Relaxed structures: I-42d SiO2(110) on Fd-3m Lu2Ti2O7(100)

2 cells of SiO2(110) on 1 of Lu2Ti2O7(100), with [001] along [011]; the film is strained by +1.7% and −3.7% in the plane and +1.2% along its normal. The learned potential PET-MAD placed the film on the substrate, for up to three pairs of terminations. DFT then relaxed up to 6 Å on each side of the interface, with the rest of the substrate held and the rest of the film rigid, and the same atoms of each slab alone.

The interface (16 Lu, 100 O, 22 Si and 16 Ti atoms), relaxed in r2SCAN+rVV10:
154
Lattice="7.0265 0 0 0 7.0265 0 0 0 56" pbc="T T F"
O 5.327 2.233 7.22
Ti 5.226 3.566 8.407
Lu 5.542 0.495 8.53
O 6.203 5.16 8.838
O 3.625 4.047 9.078
O 3.726 0.233 9.454
O 1.24 2.646 9.511
O 5.452 2.341 9.734
O 0.018 0.213 10.019
Lu 3.162 2.167 10.302
Ti 6.925 5.449 10.628
Ti 0.147 2.038 10.758
Lu 3.471 5.583 10.751
O 1.487 5.775 11.615
O 7.019 3.738 11.684
O 5.481 5.717 11.66
O 1.588 1.591 11.908
O 3.498 3.651 11.891
O 5.718 1.524 12.084
O 3.51 6.974 12.566
Lu 5.262 3.48 13.147
Ti 1.77 0.03 13.17
Ti 5.303 0.12 13.168
Lu 1.813 3.494 13.234
O 0 0 14.011
O 2.046 1.467 14.42
O 4.981 1.467 14.42
O 0 3.513 14.42
O 2.046 5.559 14.42
O 4.981 5.559 14.42
O 3.513 3.513 14.829
Lu 0 1.757 15.662
Ti 3.513 1.757 15.662
Lu 0 5.27 15.662
Ti 3.513 5.27 15.662
O 3.513 0 16.495
O 0 0 16.904
O 2.046 2.046 16.904
O 4.981 2.046 16.904
O 2.046 4.981 16.904
O 4.981 4.981 16.904
O 0 3.513 17.314
Lu 1.757 0 18.146
Lu 5.27 0 18.146
Ti 1.757 3.513 18.146
Ti 5.27 3.513 18.146
O 3.513 3.513 18.979
O 3.513 0 19.389
O 1.467 2.046 19.389
O 5.559 2.046 19.389
O 1.467 4.981 19.389
O 5.559 4.981 19.389
O 0 0 19.798
Ti 0 1.757 20.631
Lu 3.513 1.757 20.631
Ti 0 5.27 20.631
Lu 3.513 5.27 20.631
O 0 3.513 21.464
O 1.467 1.467 21.873
O 5.559 1.467 21.873
O 3.513 3.513 21.873
O 1.467 5.559 21.873
O 5.559 5.559 21.873
O 3.513 0 22.282
Lu 1.739 3.574 23.093
Lu 5.274 3.586 23.098
Ti 5.271 7.017 23.086
Ti 1.78 6.896 23.159
O 7.022 0.032 23.807
O 7.016 3.57 24.269
O 1.974 1.534 24.383
O 1.987 5.566 24.434
O 5.031 5.592 24.368
O 5.073 1.527 24.483
O 3.525 3.555 24.648
Lu 0.016 1.676 25.361
Ti 3.442 1.804 25.42
Lu 6.912 5.258 25.667
Ti 3.741 5.182 25.785
O 3.547 0.037 26.181
O 0.413 0.091 26.691
O 0.274 3.278 26.842
O 5.103 4.792 26.76
O 2.761 2.266 27.043
O 2.321 5.037 27.35
Lu 2.135 0.17 27.756
Ti 1.561 3.483 28.008
O 1.889 1.812 29.25
O 0.601 4.223 29.459
Si 1.951 1.651 30.854
O 5.495 3.295 30.929
Si 7.019 3.86 30.899
O 1.524 0.099 31.077
O 3.429 1.826 31.475
O 0.953 2.706 31.561
O 6.971 5.174 31.85
Si 4.697 2.561 32.137
Si 1.128 6.159 32.317
O 2.385 5.238 32.703
O 5.675 1.475 32.821
O 4.251 3.568 33.318
O 0.693 0.026 33.578
Si 3.278 4.699 33.926
Si 6.697 1.193 34.035
O 0.501 2.491 34.506
O 4.106 5.968 34.471
O 2.407 4.114 35.16
O 5.885 0.674 35.322
Si 1.462 2.93 35.733
Si 4.975 6.443 35.733
O 2.342 1.671 36.22
O 5.855 5.184 36.22
O 0.585 3.427 36.992
O 4.098 6.94 36.992
Si 3.218 1.174 37.479
Si 6.732 4.687 37.479
O 4.093 2.435 37.974
O 0.579 5.949 37.974
O 2.337 0.678 38.735
O 5.85 4.191 38.735
Si 4.975 2.93 39.229
Si 1.462 6.443 39.229
O 5.855 1.671 39.716
O 2.342 5.184 39.716
O 4.098 3.427 40.488
O 0.585 6.94 40.488
Si 6.732 1.174 40.975
Si 3.218 4.687 40.975
O 0.579 2.435 41.47
O 4.093 5.949 41.47
O 5.85 0.678 42.231
O 2.337 4.191 42.231
Si 1.462 2.93 42.725
Si 4.975 6.443 42.725
O 2.342 1.671 43.212
O 5.855 5.184 43.212
O 0.577 3.416 43.985
O 4.09 6.929 43.985
Si 3.215 1.167 44.469
Si 6.728 4.681 44.469
O 4.108 2.404 44.987
O 0.595 5.917 44.987
O 2.309 0.691 45.717
O 5.823 4.204 45.717
Si 4.98 2.927 46.234
Si 1.467 6.44 46.234
O 5.909 1.698 46.719
O 2.396 5.212 46.719
O 4.095 3.464 47.477
O 0.582 6.977 47.477
Si 0.07 1.444 47.781
Si 3.583 4.957 47.781
O 0.63 2.481 48.723
O 4.143 5.994 48.723

The strained slab of I-42d SiO2(110) alone (44 O and 22 Si atoms), relaxed in r2SCAN+rVV10:
66
Lattice="7.0265 0 0 0 7.0265 0 0 0 32" pbc="T T F"
O 1.183 3.066 6.558
O 1.651 0.604 7.747
Si 1.96 2.178 7.729
Si 0.295 3.846 7.73
O 5.757 3.512 7.75
O 0.354 5.444 7.848
O 3.545 2.312 7.854
Si 4.744 2.822 8.796
Si 1.217 6.458 8.766
O 1.142 3.018 8.898
O 2.409 5.558 9.349
O 5.52 1.636 9.553
O 0.467 0.07 10.041
O 4.192 3.79 9.954
Si 3.171 4.863 10.585
Si 6.602 1.256 10.692
O 4 6.076 11.227
O 0.411 2.483 11.292
O 2.285 4.187 11.765
O 5.853 0.695 11.996
Si 1.409 2.999 12.45
Si 4.922 6.513 12.45
O 2.289 1.74 12.937
O 5.802 5.253 12.937
O 0.532 3.496 13.708
O 4.045 7.009 13.708
Si 3.165 1.243 14.195
Si 6.678 4.757 14.195
O 4.039 2.505 14.691
O 0.526 6.018 14.691
O 2.284 0.747 15.451
O 5.797 4.26 15.451
Si 4.922 2.999 15.946
Si 1.409 6.513 15.946
O 5.802 1.74 16.433
O 2.289 5.253 16.433
O 4.045 3.496 17.204
O 0.532 7.009 17.204
Si 6.678 1.243 17.691
Si 3.165 4.757 17.691
O 0.526 2.505 18.186
O 4.039 6.018 18.186
O 5.797 0.747 18.947
O 2.284 4.26 18.947
Si 1.409 2.999 19.442
Si 4.922 6.513 19.442
O 2.289 1.74 19.928
O 5.802 5.253 19.928
O 0.523 3.485 20.702
O 4.037 6.998 20.702
Si 3.162 1.237 21.186
Si 6.675 4.75 21.186
O 4.055 2.473 21.703
O 0.542 5.986 21.703
O 2.256 0.76 22.433
O 5.77 4.274 22.433
Si 4.927 2.996 22.95
Si 1.414 6.509 22.95
O 5.856 1.767 23.436
O 2.343 5.281 23.436
O 0.529 0.02 24.193
O 4.042 3.533 24.193
Si 0.017 1.513 24.497
Si 3.53 5.027 24.497
O 0.577 2.55 25.439
O 4.09 6.063 25.439

The interface (16 Lu, 100 O, 22 Si and 16 Ti atoms), relaxed in r2SCAN+rVV10:
154
Lattice="7.0265 0 0 0 7.0265 0 0 0 56" pbc="T T F"
O 4.75 1.929 7.128
O 4.758 5.097 7.13
Ti 4.697 3.513 8.014
Lu 5.204 0.005 8.065
O 3.217 3.514 9.211
O 3.661 0.001 9.421
O 5.637 2.237 9.407
O 5.636 4.782 9.41
O 6.994 7.024 9.755
Ti 6.825 1.707 10.634
Lu 3.578 1.779 10.55
Lu 3.577 5.252 10.55
Ti 6.823 5.31 10.636
O 0.046 3.511 11.438
O 1.541 1.456 11.611
O 1.54 5.573 11.611
O 5.525 1.45 11.857
O 3.549 3.514 11.898
O 5.524 5.577 11.858
O 3.53 0 12.395
Lu 1.743 3.51 13.001
Ti 1.794 7.024 12.959
Lu 5.252 3.514 13.108
Ti 5.277 0 13.191
O 0 0 13.899
O 2.046 1.467 14.308
O 4.981 1.467 14.308
O 0 3.513 14.308
O 2.046 5.559 14.308
O 4.981 5.559 14.308
O 3.513 3.513 14.717
Lu 0 1.757 15.55
Ti 3.513 1.757 15.55
Lu 0 5.27 15.55
Ti 3.513 5.27 15.55
O 3.513 0 16.383
O 0 0 16.793
O 2.046 2.046 16.793
O 4.981 2.046 16.793
O 2.046 4.981 16.793
O 4.981 4.981 16.793
O 0 3.513 17.202
Lu 1.757 0 18.035
Lu 5.27 0 18.035
Ti 1.757 3.513 18.035
Ti 5.27 3.513 18.035
O 3.513 3.513 18.867
O 3.513 0 19.277
O 1.467 2.046 19.277
O 5.559 2.046 19.277
O 1.467 4.981 19.277
O 5.559 4.981 19.277
O 0 0 19.686
Ti 0 1.757 20.519
Lu 3.513 1.757 20.519
Ti 0 5.27 20.519
Lu 3.513 5.27 20.519
O 0 3.513 21.352
O 1.467 1.467 21.761
O 5.559 1.467 21.761
O 3.513 3.513 21.761
O 1.467 5.559 21.761
O 5.559 5.559 21.761
O 3.513 0 22.17
Ti 1.752 7.023 22.903
Lu 1.736 3.518 22.955
Lu 5.276 3.534 23.037
Ti 5.284 0.067 23.084
O 0.009 7.006 23.626
O 0.033 3.538 24.129
O 1.973 1.502 24.208
O 1.962 5.55 24.282
O 5.093 1.496 24.422
O 5.067 5.551 24.421
O 3.54 3.524 24.538
Ti 3.315 1.778 25.409
Ti 3.385 5.301 25.406
Lu 7.019 5.362 25.397
Lu 0.142 1.826 25.524
O 3.503 0.034 26.077
O 0.333 0.028 26.508
O 2.17 2.168 26.728
O 6.915 3.628 26.759
O 2.596 4.789 26.921
Lu 2.053 6.984 27.896
Ti 1.273 3.762 28.004
O 0.985 5.276 28.756
O 1.356 2.249 29.202
O 3.628 7.016 29.192
Si 3.851 0.206 30.753
Si 1.645 2.383 30.818
O 2.135 3.907 31.047
O 5.326 0.766 31.117
O 2.713 1.264 31.275
O 3.729 5.878 31.632
O 0.315 2.227 31.701
Si 6.346 1.117 32.309
Si 2.92 4.648 32.252
O 3.857 3.482 32.837
O 0.166 6.871 32.828
O 2 5.18 33.468
O 5.599 1.709 33.609
Si 1.14 6.423 34.039
Si 4.689 2.944 34.09
O 2.045 0.64 34.553
O 5.55 4.207 34.578
O 3.792 2.424 35.324
O 0.325 5.909 35.334
Si 2.929 1.155 35.818
Si 6.443 4.668 35.818
O 0.297 3.409 36.305
O 3.81 6.922 36.305
O 2.053 1.652 37.076
O 5.566 5.165 37.076
Si 1.173 2.912 37.564
Si 4.686 6.425 37.564
O 5.56 0.66 38.059
O 2.047 4.173 38.059
O 0.291 2.416 38.819
O 3.805 5.929 38.819
Si 6.443 1.155 39.314
Si 2.929 4.668 39.314
O 3.81 3.409 39.801
O 0.297 6.922 39.801
O 5.566 1.652 40.572
O 2.053 5.165 40.572
Si 4.686 2.912 41.059
Si 1.173 6.425 41.059
O 2.047 0.66 41.554
O 5.56 4.173 41.554
O 3.805 2.416 42.315
O 0.291 5.929 42.315
Si 2.929 1.155 42.81
Si 6.443 4.668 42.81
O 0.297 3.409 43.296
O 3.81 6.922 43.296
O 2.044 1.64 44.07
O 5.558 5.154 44.07
Si 1.169 2.905 44.554
Si 4.682 6.419 44.554
O 5.576 0.628 45.071
O 2.063 4.142 45.071
O 0.264 2.429 45.801
O 3.777 5.942 45.801
Si 6.448 1.152 46.318
Si 2.934 4.665 46.318
O 3.864 3.436 46.804
O 0.35 6.949 46.804
O 5.563 1.689 47.561
O 2.05 5.202 47.561
Si 5.051 3.182 47.865
Si 1.538 6.695 47.865
O 2.098 0.706 48.807
O 5.611 4.219 48.807
